Relaxed structures: amorphous Si62Y22Al16 oxide

A learned potential made each cell by melting and quenching, and DFT then relaxed it at 0 K.

A cell of the glass, with its volume free (Al6O65Si22Y8), relaxed in r2SCAN+rVV10:
101
Lattice="11.1157 0 0 0 11.1157 0 0 0 11.1157" pbc="T T T"
O 2.673 0.123 0.006
O 6.201 1.223 0.06
O 1.933 5.789 0.171
Si 1.295 0.647 0.556
O 9.189 0.564 0.678
O 8.078 7.1 0.907
Si 0.617 9.185 1.041
O 1.587 2.185 1.202
Si 3.25 2.645 1.247
Si 6.468 7.171 1.197
O 10.461 8.187 1.292
O 8.383 4.418 1.425
O 6.151 8.737 1.528
O 0.518 10.763 1.568
Si 1.964 5.329 1.669
Al 5.832 1.436 1.763
O 4.075 1.582 2.016
O 3.07 4.135 1.963
O 1.859 8.671 1.968
Y 9.671 6.213 2.148
Si 9.12 1.143 2.207
O 5.792 3.438 2.2
O 0.519 4.743 2.204
O 7.704 2.012 2.285
O 10.196 2.301 2.448
Si 7.371 3.627 2.398
O 5.992 6.253 2.412
Al 0.596 2.981 2.546
O 6.138 0.001 2.688
O 2.549 6.389 2.788
Si 6.141 9.561 2.953
O 9.202 0.057 3.349
Si 1.831 7.786 3.295
Y 4.556 5.133 3.494
O 0.26 7.458 3.659
O 4.78 9.092 3.734
O 1.712 2.636 3.786
O 7.607 4.28 3.899
O 7.356 9.157 3.961
O 2.53 8.333 4.626
Al 8.599 10.162 4.579
O 9.334 6.428 4.68
Si 10.428 7.617 4.999
Si 4.147 8.339 4.978
Si 1.842 3.465 5.133
O 2.77 4.763 5.11
O 7.239 2.15 5.247
Si 6.8 3.711 5.215
O 4.597 6.806 5.188
O 5.249 4.029 5.27
O 9.9 9.133 5.269
O 0.304 3.908 5.509
O 8.461 0.044 6.147
O 2.359 2.461 6.321
Al 8.63 5.808 6.252
O 0.153 7.158 6.264
O 4.346 9.135 6.395
Si 8.167 1.627 6.463
O 9.664 2.284 6.53
O 7.421 4.486 6.525
O 7.888 7.299 6.703
Si 10.547 3.62 6.827
Y 3.879 5.535 6.898
O 9.807 4.955 7.254
Y 10.263 10.5 7.433
O 0.937 0.588 7.634
Si 1.638 2.016 7.679
Si 0.872 7.549 7.66
O 7.387 2.093 7.804
O 2.187 6.621 7.804
O 1.003 9.147 7.75
Si 5.035 9.163 7.849
O 6.668 9.461 7.806
Si 7.809 8.272 7.943
O 0.517 3.213 8.04
Al 6.736 3.816 8.355
O 5.666 5.351 8.405
O 9.186 8.909 8.442
O 4.889 7.689 8.547
O 3.032 4.29 8.642
O 4.459 10.373 8.736
O 2.781 1.761 8.815
O 5.271 2.739 8.77
O 11.068 6.954 8.861
O 9.11 0.467 9.144
O 7.403 7.351 9.248
Y 2.203 10.449 9.201
Y 6.412 0.667 9.299
Si 3.771 3.016 9.286
Si 5.907 6.642 9.367
Y 1.026 5.199 9.47
O 7.687 4.38 9.651
O 0.314 0.863 10.374
Si 9.797 1.208 10.409
Y 9.662 7.698 10.369
O 9.786 2.807 10.496
O 0.79 9.162 10.551
Al 8.924 4.277 10.807
O 3.659 3.061 10.877
O 10.129 5.583 10.925
O 5.635 6.669 10.947

A cell of the glass, with its volume free (Al6O65Si22Y8), relaxed in r2SCAN+rVV10:
101
Lattice="11.0997 0 0 0 11.0997 0 0 0 11.0997" pbc="T T T"
O 10.363 0.653 0.241
Si 5.619 9.723 0.422
Si 10.716 10.202 0.376
O 6.172 5.802 0.527
Si 2.508 5.996 0.545
Al 2.428 8.931 0.531
O 4.173 9.093 0.54
Si 8.324 8.387 0.648
O 10.255 3.17 0.708
Al 6.718 4.233 0.965
O 6.798 8.761 1.018
O 9.414 9.485 1.062
O 1.034 9.94 1.146
O 8.749 6.99 1.311
O 2.249 7.342 1.426
O 5.62 11.047 1.455
O 5.242 3.57 1.655
O 2.779 4.826 1.674
O 8.14 4.49 1.991
Al 9.286 3.048 2.138
O 8.146 1.749 2.24
Si 4.108 4.388 2.472
Si 8.614 5.969 2.535
Si 6.01 0.018 3.043
O 4.667 5.79 3.137
O 10.072 0.287 3.236
O 10.038 5.695 3.199
O 7.507 10.558 3.282
O 5.684 1.556 3.379
Si 8.565 0.753 3.478
O 2.629 9.419 3.5
O 7.548 6.496 3.633
O 3.768 3.353 3.73
O 9.905 3.065 3.768
Y 2.724 7.2 3.763
Y 0.938 11.027 3.769
O 5.104 10.17 3.971
Al 6.048 5.768 4.243
Si 5.207 2.771 4.308
O 0.777 7.004 4.362
O 6.238 4.024 4.543
Si 3.638 10.005 4.628
Si 10.719 5.991 4.652
O 8.111 1.268 4.946
O 0.9 2.043 5.03
Si 10.699 2.996 5.139
O 2.936 0.234 5.183
O 0.129 9.877 5.269
O 5.947 7.07 5.431
O 11.098 4.583 5.451
O 3.058 5.97 5.488
O 9.579 6.563 5.671
Y 8.041 8.061 5.653
O 3.862 8.741 5.656
O 4.952 2.143 5.775
Y 2.777 2.201 6.199
Si 5.071 7.992 6.484
Y 7.058 2.182 6.554
O 9.891 2.642 6.583
Si 10.761 9.953 6.773
O 9.184 9.492 6.916
O 6.2 9.077 6.965
Si 3.27 5.818 7.05
O 3.695 4.241 7.257
O 10.877 0.364 7.438
Y 9.455 5.222 7.528
O 4.393 6.953 7.509
O 7.739 3.93 7.551
O 8.031 7.199 7.716
O 0.674 9.043 7.657
Si 9.795 1.498 7.806
O 8.281 0.846 7.896
O 2.095 6.084 8.13
O 2.905 1.977 8.319
Y 7.589 9.9 8.482
O 5.825 2.435 8.617
O 0.038 4.518 8.566
Al 4.343 3.447 8.677
Si 0.885 5.721 9.141
O 10.992 7.051 9.112
O 10.006 2.183 9.249
Al 7.014 3.911 9.164
O 5.437 4.844 9.25
Si 0.581 8.555 9.187
Si 7.651 6.937 9.255
O 8.113 5.433 9.568
O 6.083 7.315 9.564
O 10.686 9.608 9.946
Si 2.712 1.856 9.96
O 1.942 8.511 10.009
O 8.358 8.197 10.091
O 6.188 10.471 10.167
O 3.734 3.123 10.319
Si 5.298 6.092 10.315
O 1.223 2.139 10.46
O 3.486 0.627 10.622
Si 10.73 2.105 10.716
O 1.327 5.5 10.688
O 3.765 6.291 10.675
Y 5.484 1.558 10.829
O 7.095 3.151 10.774

A cell of the glass, with its volume free (Al6O67Si23Y8), relaxed in r2SCAN+rVV10:
104
Lattice="11.2303 0 0 0 11.2303 0 0 0 11.2303" pbc="T T T"
Al 1.992 0.02 0.049
O 3.885 6.316 0.032
O 0.631 9.654 0.206
O 7.724 3.723 0.27
O 0.308 0.771 0.429
Y 0.587 3.068 0.423
O 1.573 5.145 0.472
O 8.252 7.691 0.531
O 9.255 10.543 0.506
Si 3.094 5.303 0.994
Si 4.313 9.498 0.961
O 5.68 10.438 1.047
O 3.831 3.861 1.109
O 3.09 10.504 1.12
O 10.731 7.497 1.36
O 9.866 2.863 1.517
O 7.477 0.829 1.607
Si 8.654 3.909 1.56
O 4.79 1.681 1.653
O 9.223 5.447 1.66
Si 9.188 7.062 1.68
Si 0.39 8.864 1.698
Si 5.944 0.599 1.987
O 1.79 8.157 2.003
O 4.339 8.39 2.149
Y 9.55 0.407 2.542
O 1.38 3.106 2.514
O 3.18 5.977 2.509
O 10.959 9.923 2.644
O 7.627 3.77 2.836
Si 3.075 7.586 2.783
O 8.709 7.726 3.068
Y 3.612 2.857 3.26
O 6.593 6.302 3.406
O 5.733 0.302 3.577
Si 0.872 2.388 3.909
Si 6.874 4.748 3.87
Si 7.308 7.698 3.875
O 6.498 9.077 3.896
O 10.644 1.69 3.964
O 8.333 10.976 4.147
O 2.213 1.594 4.276
O 5.458 4.114 4.309
O 2.901 7.904 4.343
Si 6.813 10.621 4.403
O 0.501 3.613 5.044
O 7.993 4.842 5.099
O 3.053 4.006 5.312
O 7.721 7.503 5.445
O 1.593 6.03 5.667
Si 2.081 7.57 5.686
Y 9.531 2.635 5.756
Al 4.631 4.59 5.846
Si 1.613 4.442 5.918
O 10.014 6.333 5.892
O 0.659 8.349 5.884
Si 8.413 6.13 6.013
O 6.51 10.777 6.014
O 7.554 1.977 6.169
O 4.693 6.26 6.2
Si 10.753 7.51 6.759
Si 6.865 0.843 7.025
O 2.961 8.059 6.954
O 5.115 3.601 7.105
O 10.249 1.364 7.169
Si 4.474 7.43 7.285
O 5.59 8.538 7.266
O 9.776 8.689 7.252
Y 7.596 9.032 7.352
O 1.246 4.159 7.479
O 7.861 6.043 7.485
O 3.154 1.853 7.825
O 9.849 3.992 7.754
O 5.647 1.242 7.989
O 7.895 0.005 8.077
O 0.29 6.977 8.082
Si 4.593 2.532 8.151
Si 0.062 3.653 8.49
Al 9.46 0.82 8.564
Al 8.533 4.931 8.656
Y 0.72 9.193 8.726
O 4.308 6.886 8.81
O 7.419 3.665 9.007
Al 2.144 1.414 9.111
O 0.594 2.256 9.171
O 10.454 10.859 9.418
O 1.934 10.926 9.505
O 4.455 3.184 9.624
O 7.717 8.851 9.559
O 8.989 6.206 9.799
O 11.056 4.407 9.918
O 8.655 1.576 10.006
O 2.053 7.783 9.958
Si 3.636 7.456 10.146
O 10.284 8.327 10.064
Si 8.759 7.783 10.196
Si 7.441 2.699 10.271
Y 0.274 6.453 10.326
O 6.184 1.723 10.683
O 4.396 8.8 10.725
Y 7.364 10.933 10.701
O 2.702 1.683 10.903
Si 10.654 10.757 11.023
Al 4.4 2.479 11.223

A cell of the glass, with its volume free (Al6O67Si23Y8), relaxed in r2SCAN+rVV10:
104
Lattice="11.013 0 0 0 11.013 0 0 0 11.013" pbc="T T T"
Y 5.282 4.017 0.258
Y 9.261 4.24 0.519
O 5.414 6.303 0.546
O 8.483 0.648 0.641
Si 0.762 6.721 0.57
O 3.787 2.503 0.733
O 6.637 8.872 0.813
O 8.038 6.109 1.048
O 7.317 2.963 1.175
O 6.003 0.552 1.261
O 10.444 6.166 1.34
Al 3.788 6.305 1.285
O 4.128 9.67 1.257
O 2.135 6.938 1.364
Si 7.37 1.382 1.521
O 9.333 8.364 1.516
Si 5.659 9.987 1.504
Al 2.541 10.268 1.517
Al 6.394 7.226 1.605
Si 2.801 2.304 1.93
O 1.339 3.094 1.911
Y 9.84 10.406 2.082
O 4.231 4.854 2.243
Si 9.003 6.915 2.19
O 2.55 0.759 2.441
O 1.123 9.444 2.389
O 10.683 1.21 2.622
O 4.727 7.431 2.728
O 9.906 3.751 2.846
O 7.923 0.863 3.022
Si 0.168 2.654 2.978
O 7.504 7.413 2.991
O 5.782 9.765 3.162
O 3.421 2.77 3.434
O 9.537 6.23 3.627
Si 3.907 4.316 3.7
Si 4.659 8.702 3.748
Si 1.564 8.997 3.887
O 3.158 9.354 3.908
O 7.624 4.489 4.101
Si 9.226 4.704 4.067
O 9.516 9.381 4.135
O 2.635 5.144 4.243
O 1.283 7.483 4.37
O 0.724 2.693 4.496
Si 7.964 0.872 4.647
O 5.196 4.198 4.643
Y 2.635 1.179 4.873
Y 7.556 8.377 4.901
O 0.881 10.226 4.86
O 7.218 2.188 5.15
O 9.553 0.769 5.219
Si 6.643 3.719 5.16
Si 1.933 6.21 5.232
Si 10.278 10.298 5.213
O 5.246 8.521 5.258
O 7.366 10.583 5.387
O 9.776 4.283 5.502
O 4.514 1.788 5.791
Al 0.445 3.612 6.036
O 0.854 5.406 6.139
O 3.151 6.778 6.127
O 7.998 6.757 6.407
O 3.533 10.6 6.415
O 1.976 2.732 6.547
O 6.747 4.097 6.732
O 10.053 9.651 6.703
Al 4.914 9.35 6.887
O 1.393 8.26 7.045
Si 4.374 0.843 7.08
O 4.092 4.181 7.338
O 6.666 8.71 7.353
Y 9.583 5.611 7.522
Si 2.785 7.496 7.542
O 10.622 3.36 7.631
Y 7.757 10.817 7.616
O 5.649 6.22 7.667
Si 6.979 7.132 7.675
Si 0.046 8.783 7.729
O 5.615 10.98 7.65
Si 2.974 3.094 7.782
Si 5.59 4.591 7.817
O 3.94 8.463 8.007
O 3.664 1.699 8.273
O 10.199 7.584 8.341
O 8.851 1.516 8.547
O 2.377 6.424 8.667
O 0.513 9.898 8.79
Si 9.737 2.874 8.881
O 2.11 3.769 8.974
O 7.82 6.821 9.002
O 5.907 3.983 9.246
O 9.037 4.303 9.312
O 8.563 10.105 9.429
Si 2.23 5.199 9.71
Al 9.376 0.592 10.15
Y 8.767 8.201 10.346
O 10.215 2.308 10.353
Si 0.751 9.683 10.373
O 0.796 5.503 10.458
O 3.373 5.205 10.812
O 0.386 8.109 10.751
O 2.099 10.281 10.873
O 10.542 10.526 11.006

A cell of the glass, with its volume free (Al6O67Si23Y8), relaxed in r2SCAN+rVV10:
104
Lattice="10.9366 0 0 0 10.9366 0 0 0 10.9366" pbc="T T T"
O 6.096 4.245 0.033
O 8.246 0.009 0.086
O 1.819 1.725 0.237
Si 3.08 2.762 0.187
Si 6.867 0.858 0.287
Al 2.185 10.887 0.251
O 10.223 7.299 0.521
O 4.449 1.974 0.635
Y 8.679 8.725 0.577
Al 10.919 1.646 1.031
Si 0.808 7.161 0.988
O 5.329 8.16 1.024
Si 10.657 4.738 1.114
O 0.616 10.86 1.247
O 5.874 10.917 1.222
O 7.281 2.103 1.281
O 3.066 3.875 1.38
O 0.347 3.32 1.533
O 9.089 4.807 1.52
O 3.28 10.75 1.617
Si 4.539 0.765 1.802
O 1.366 8.418 1.8
O 0.755 5.756 1.896
Y 5.414 3.761 2.07
O 9.68 1.568 2.331
O 5.803 5.821 2.347
Si 5.95 7.413 2.339
O 7.507 7.942 2.387
Si 0.463 9.665 2.364
O 9.836 9.296 2.499
Si 8.164 1.862 2.689
O 4.731 1.723 3.106
Y 1.654 3.703 3.29
Al 8.771 4.655 3.288
O 7.712 3.287 3.354
O 7.577 0.65 3.59
O 5.114 8.011 3.624
O 1.084 10.053 3.776
O 1.841 1.693 4.108
O 10.369 4.515 4.052
Y 8.86 8.221 4.172
O 8.121 5.968 4.262
O 3.622 4.108 4.441
O 10.708 7.165 4.529
Si 1.704 0.2 4.772
Si 7.203 0.266 5.123
Si 10.845 5.693 5.13
Si 4.84 7.37 5.077
O 1.452 5.075 5.281
O 5.726 6.058 5.332
O 3.351 6.744 5.298
O 3.219 10.776 5.252
O 5.614 0.293 5.367
Y 4.04 1.988 5.362
O 7.805 9.725 5.472
Si 3.068 5.169 5.565
Si 7.261 5.689 5.641
O 7.23 4.14 5.987
O 0.728 0.084 6.093
O 7.996 1.349 6.091
O 5.204 8.474 6.186
Al 4.408 10.042 6.398
O 10.096 5.653 6.564
O 7.815 6.839 6.669
O 2.292 2.086 6.847
O 10.45 2.177 6.995
O 3.546 4.576 7.006
Si 0.931 1.336 7.219
Si 8.955 1.697 7.351
O 5.286 2.248 7.378
Al 6.644 3.351 7.4
O 9.446 8.405 7.472
Y 7.21 8.94 7.551
O 2.969 9.54 7.565
Si 9.471 6.743 7.662
O 5.524 10.451 7.775
O 8.2 2.876 8.176
Y 0.498 9.35 8.233
O 8.88 0.367 8.335
O 6.36 4.615 8.538
O 0.115 6.981 8.522
O 0.763 0.537 8.598
Si 3.106 4.422 8.576
O 1.568 4.857 8.614
Al 5.187 0.998 8.662
O 8.772 5.974 8.904
Si 3.412 9.689 9.113
O 4.015 5.482 9.412
O 3.302 3.109 9.528
Si 0.738 5.886 9.522
O 4.44 8.508 9.505
O 3.823 0.266 9.589
O 6.432 1.399 9.799
Si 5.555 5.21 9.791
Si 9.465 0.302 9.881
O 7.03 8.931 9.889
Y 8.299 4.251 9.96
O 2.053 9.526 10.036
O 10.133 9.777 10.011
O 6.213 6.633 10.092
O 9.992 1.727 10.445
O 10.69 4.846 10.407
Si 5.71 8.133 10.398
O 1.66 6.676 10.612

A cell of the glass, with its volume free (Al6O65Si22Y8), relaxed in r2SCAN+rVV10:
101
Lattice="11.0502 0 0 0 11.0502 0 0 0 11.0502" pbc="T T T"
O 0.512 1.712 0.046
O 5.804 9.229 0.146
O 4.868 4.689 0.219
Al 1.804 0.536 0.487
O 4.066 7.535 0.924
Y 5.021 2.52 1.211
O 0.12 8.021 1.361
O 7.262 3.331 1.581
O 9.518 1.708 1.803
O 2.971 10.357 1.766
O 6.974 6.069 1.895
O 0.796 0.277 2.049
O 5.868 0.493 1.953
Y 4.592 5.807 2.137
Y 5.06 9.407 2.157
O 3.312 3.882 2.253
O 0.912 2.737 2.445
Si 7.525 4.646 2.425
Si 10.86 1.573 2.611
Si 10.755 8.527 2.818
O 9.765 9.819 2.83
Si 1.891 10.492 2.973
Si 1.875 3.874 3.054
O 0.957 5.222 3.061
O 8.916 4.942 3.202
O 5.322 7.541 3.415
Si 6.292 0.722 3.491
O 1.114 9.102 3.513
O 10.055 7.327 3.628
O 6.339 4.651 3.72
O 7.492 8.995 3.724
O 7.869 0.508 3.816
O 5.691 2.211 3.753
Al 10.471 5.584 3.78
Si 8.606 10.103 3.932
Y 7.472 6.932 4.097
O 10.634 1.27 4.161
O 2.369 0.141 4.3
O 3.714 5.83 4.292
O 5.42 10.643 4.311
O 2.191 3.496 4.615
Si 5.945 3.469 4.794
Si 4.535 7.143 4.826
O 3.661 8.403 5.188
O 9.389 10.085 5.435
O 10.345 5.436 5.523
Al 3.15 4.682 5.59
Al 10.256 0.696 5.715
O 7.27 3.203 5.665
O 4.638 3.663 5.665
O 5.801 6.706 5.771
Y 2.019 9.424 5.873
Si 5.345 10.639 6.005
Y 2.591 1.721 6.082
O 8.464 7.331 6.244
O 6.352 0.859 6.297
O 0.771 0.346 6.431
O 3.836 10.986 6.395
O 9.01 1.459 6.566
Si 9.894 6.497 6.614
Si 7.518 1.93 6.659
O 2.759 6.071 6.691
O 10.807 7.858 6.747
O 5.94 9.342 6.703
Al 9.471 9.03 6.93
O 2.486 3.715 7.132
Y 6.588 7.622 7.608
Si 2.386 5.122 7.961
O 1.746 9.528 8.001
O 9.516 5.772 8.061
O 7.231 2.418 8.173
O 10.257 10.203 8.171
Al 0.809 0.135 8.265
O 8.239 8.976 8.295
O 2.445 1.03 8.356
O 10.991 1.663 8.606
O 0.927 5.442 8.578
O 4.491 2.518 8.77
O 6.055 4.573 8.947
Si 6.025 2.93 9.087
O 3.493 5.401 9.121
Si 10.536 5.329 9.262
Si 3.088 2.039 9.418
Si 9.124 9.909 9.361
Si 2.084 9.12 9.514
O 1.968 3.231 9.641
O 3.657 8.817 9.647
O 5.482 6.956 9.722
Si 0.449 2.607 9.775
Si 4.929 5.374 9.82
O 10.334 3.808 9.889
O 8.528 0.132 10.068
O 1.223 7.868 10.056
O 1.469 10.44 10.252
O 9.773 8.879 10.431
O 6.355 2.317 10.529
O 10.31 6.295 10.54
Si 4.758 8.169 10.649
Si 10.867 7.788 10.849
O 3.314 1.452 10.964
Y 8.564 2.005 11.042
